Relaxed structures: Fm-3m BaSe(100) on Pnma GeS(001)

5 cells of BaSe(100) on 3 of GeS(001), with [031] along [100]; the film is strained by +3.4% and +0.7% in the plane and −0.5% along its normal. The learned potential PET-MAD placed the film on the substrate, for up to three pairs of terminations. DFT then relaxed up to 6 Å on each side of the interface, with the rest of the substrate held and the rest of the film rigid, and the same atoms of each slab alone.

The interface (30 Ba, 60 Ge, 60 S and 30 Se atoms), relaxed in r2SCAN+rVV10:
180
Lattice="0 10.5188 0 -10.8062 0 0 0 0 56" pbc="T T F"
Ge -8.098 0.469 7.433
Ge -4.496 0.469 7.433
Ge -0.894 0.469 7.433
S -9.899 1.477 8.703
S -6.296 1.477 8.703
S -2.694 1.477 8.703
S -8.102 8.924 8.717
S -4.5 8.924 8.717
S -0.898 8.924 8.717
Ge -9.907 3.919 9.192
Ge -6.305 3.919 9.192
Ge -2.703 3.919 9.192
Ge -9.903 9.251 10.312
Ge -6.301 9.251 10.312
Ge -2.699 9.251 10.312
S -8.106 3.632 10.77
S -4.504 3.632 10.77
S -0.902 3.632 10.77
S -9.904 6.888 10.895
S -6.302 6.888 10.895
S -2.7 6.888 10.895
Ge -8.098 1.262 11.5
Ge -4.496 1.262 11.5
Ge -0.894 1.262 11.5
Ge -8.101 6.58 12.488
Ge -4.499 6.58 12.488
Ge -0.897 6.58 12.488
S -9.898 1.608 13.086
S -6.296 1.608 13.086
S -2.693 1.608 13.086
S -8.105 8.924 13.195
S -4.503 8.924 13.195
S -0.9 8.924 13.195
Ge -9.906 3.96 13.744
Ge -6.304 3.96 13.744
Ge -2.702 3.96 13.744
Ge -9.906 9.219 14.79
Ge -6.304 9.219 14.79
Ge -2.702 9.219 14.79
S -8.105 3.664 15.339
S -4.503 3.664 15.339
S -0.9 3.664 15.339
S -9.906 6.854 15.4
S -6.304 6.854 15.4
S -2.702 6.854 15.4
Ge -8.105 1.299 15.948
Ge -4.503 1.299 15.948
Ge -0.9 1.299 15.948
Ge -8.105 6.559 16.995
Ge -4.503 6.559 16.995
Ge -0.9 6.559 16.995
S -9.906 1.595 17.543
S -6.304 1.595 17.543
S -2.702 1.595 17.543
S -8.105 8.924 17.604
S -4.503 8.924 17.604
S -0.9 8.924 17.604
Ge -9.906 3.96 18.153
Ge -6.304 3.96 18.153
Ge -2.702 3.96 18.153
Ge -9.906 9.219 19.199
Ge -6.304 9.219 19.199
Ge -2.702 9.219 19.199
S -8.105 3.664 19.748
S -4.503 3.664 19.748
S -0.9 3.664 19.748
S -9.906 6.854 19.809
S -6.304 6.854 19.809
S -2.702 6.854 19.809
Ge -8.105 1.299 20.358
Ge -4.503 1.299 20.358
Ge -0.9 1.299 20.358
Ge -8.105 6.559 21.404
Ge -4.503 6.559 21.404
Ge -0.9 6.559 21.404
S -9.906 1.595 21.953
S -6.304 1.595 21.953
S -2.702 1.595 21.953
S -8.105 8.924 22.014
S -4.503 8.924 22.014
S -0.9 8.924 22.014
Ge -9.906 3.96 22.562
Ge -6.304 3.96 22.562
Ge -2.702 3.96 22.562
Ge -9.906 9.219 23.609
Ge -6.304 9.219 23.609
Ge -2.702 9.219 23.609
S -8.095 3.658 24.161
S -4.513 3.655 24.162
S -0.89 3.664 24.165
S -6.333 6.872 24.221
S -2.729 6.867 24.238
S -9.878 6.873 24.268
Ge -8.105 1.307 24.844
Ge -4.496 1.293 24.814
Ge -0.863 1.308 24.831
Ge -4.534 6.506 25.785
Ge -0.893 6.55 25.843
Ge -8.101 6.538 25.864
S -2.691 1.577 26.407
S -0.946 8.961 26.392
S -9.873 1.607 26.461
S -6.286 1.574 26.46
S -4.554 8.94 26.476
S -8.127 8.949 26.554
Ge -2.684 3.943 26.876
Ge -9.796 3.947 27.077
Ge -6.287 3.919 27.114
Ge -2.705 9.144 28.013
Ge -6.32 9.383 28.015
Ge -10.016 9.082 28.117
S -2.702 6.711 28.21
S -9.96 6.733 28.34
S -0.911 3.628 28.482
S -4.418 3.623 28.6
S -7.972 3.538 28.819
S -6.234 6.803 28.856
Ge -0.947 5.807 29.552
Ge -4.317 5.783 29.706
Ge -7.877 5.602 30.097
Ba -7.625 1.937 31.996
Ba -5.466 8.39 32.102
Se -8.697 9.343 32.142
Ba -1.137 10.497 32.112
Se -4.365 0.946 32.18
Se -10.768 3.103 32.248
Ba -3.143 3.992 32.201
Se -6.414 5.03 32.153
Se -2.296 7.451 32.287
Ba -10.043 6.363 32.387
Ba -4.388 0.964 35.409
Se -7.602 2.03 35.381
Se -3.302 4.132 35.431
Ba -6.548 5.163 35.438
Se -5.499 8.316 35.401
Ba -8.699 9.419 35.416
Se -1.131 10.451 35.409
Ba -0.021 3.057 35.453
Se -9.781 6.244 35.52
Ba -2.277 7.315 35.47
Se -4.383 0.976 38.726
Ba -7.625 2.028 38.726
Se -0.06 3.08 38.726
Ba -3.302 4.132 38.726
Se -6.544 5.184 38.726
Ba -9.786 6.236 38.726
Se -2.222 7.287 38.726
Ba -5.464 8.339 38.726
Se -8.706 9.391 38.726
Ba -1.141 10.443 38.726
Ba -4.383 0.976 42.015
Se -7.625 2.028 42.015
Ba -0.06 3.08 42.015
Se -3.302 4.132 42.015
Ba -6.544 5.184 42.015
Se -9.786 6.236 42.015
Ba -2.222 7.287 42.015
Se -5.464 8.339 42.015
Ba -8.706 9.391 42.015
Se -1.141 10.443 42.015
Se -4.385 0.976 45.309
Ba -7.62 2.027 45.316
Se -0.062 3.08 45.309
Ba -3.297 4.131 45.316
Se -6.546 5.184 45.309
Ba -9.781 6.235 45.316
Se -2.223 7.287 45.309
Ba -5.458 8.339 45.316
Se -8.707 9.391 45.309
Ba -1.136 10.443 45.316
Ba -4.381 0.971 48.517
Se -7.623 2.024 48.545
Ba -0.058 3.074 48.517
Se -3.301 4.128 48.545
Ba -6.542 5.178 48.517
Se -9.784 6.231 48.545
Ba -2.219 7.282 48.517
Se -5.462 8.335 48.545
Ba -8.703 9.386 48.517
Se -1.139 10.439 48.545

The strained slab of Fm-3m BaSe(100) alone (30 Ba and 30 Se atoms), relaxed in r2SCAN+rVV10:
60
Lattice="0 10.5188 0 -10.8062 0 0 0 0 30.24" pbc="T T F"
Se -4.372 0.973 6.946
Se -0.049 3.077 6.946
Se -6.533 5.181 6.946
Se -2.211 7.285 6.946
Se -8.694 9.389 6.946
Ba -7.613 2.023 6.973
Ba -3.291 4.127 6.973
Ba -9.774 6.231 6.973
Ba -5.452 8.335 6.973
Ba -1.129 10.438 6.973
Ba -4.373 0.975 10.174
Se -7.617 2.029 10.181
Ba -0.05 3.079 10.174
Se -3.294 4.132 10.181
Ba -6.534 5.183 10.174
Se -9.778 6.236 10.181
Ba -2.212 7.287 10.174
Se -5.455 8.34 10.181
Ba -8.695 9.39 10.174
Se -1.133 10.444 10.181
Se -4.374 0.978 13.475
Ba -7.616 2.03 13.475
Se -0.051 3.081 13.475
Ba -3.293 4.133 13.475
Se -6.535 5.185 13.475
Ba -9.777 6.237 13.475
Se -2.213 7.289 13.475
Ba -5.455 8.341 13.475
Se -8.697 9.393 13.475
Ba -1.132 10.444 13.475
Ba -4.374 0.978 16.764
Se -7.616 2.03 16.764
Ba -0.051 3.081 16.764
Se -3.293 4.133 16.764
Ba -6.535 5.185 16.764
Se -9.777 6.237 16.764
Ba -2.213 7.289 16.764
Se -5.455 8.341 16.764
Ba -8.697 9.393 16.764
Se -1.132 10.444 16.764
Se -4.376 0.977 20.058
Ba -7.611 2.029 20.065
Se -0.053 3.081 20.058
Ba -3.288 4.133 20.065
Se -6.537 5.185 20.058
Ba -9.772 6.236 20.065
Se -2.214 7.289 20.058
Ba -5.449 8.34 20.065
Se -8.698 9.392 20.058
Ba -1.127 10.444 20.065
Ba -4.372 0.972 23.266
Se -7.614 2.025 23.294
Ba -0.049 3.076 23.266
Se -3.292 4.129 23.294
Ba -6.533 5.179 23.266
Se -9.775 6.233 23.294
Ba -2.21 7.283 23.266
Se -5.453 8.337 23.294
Ba -8.694 9.387 23.266
Se -1.13 10.44 23.294
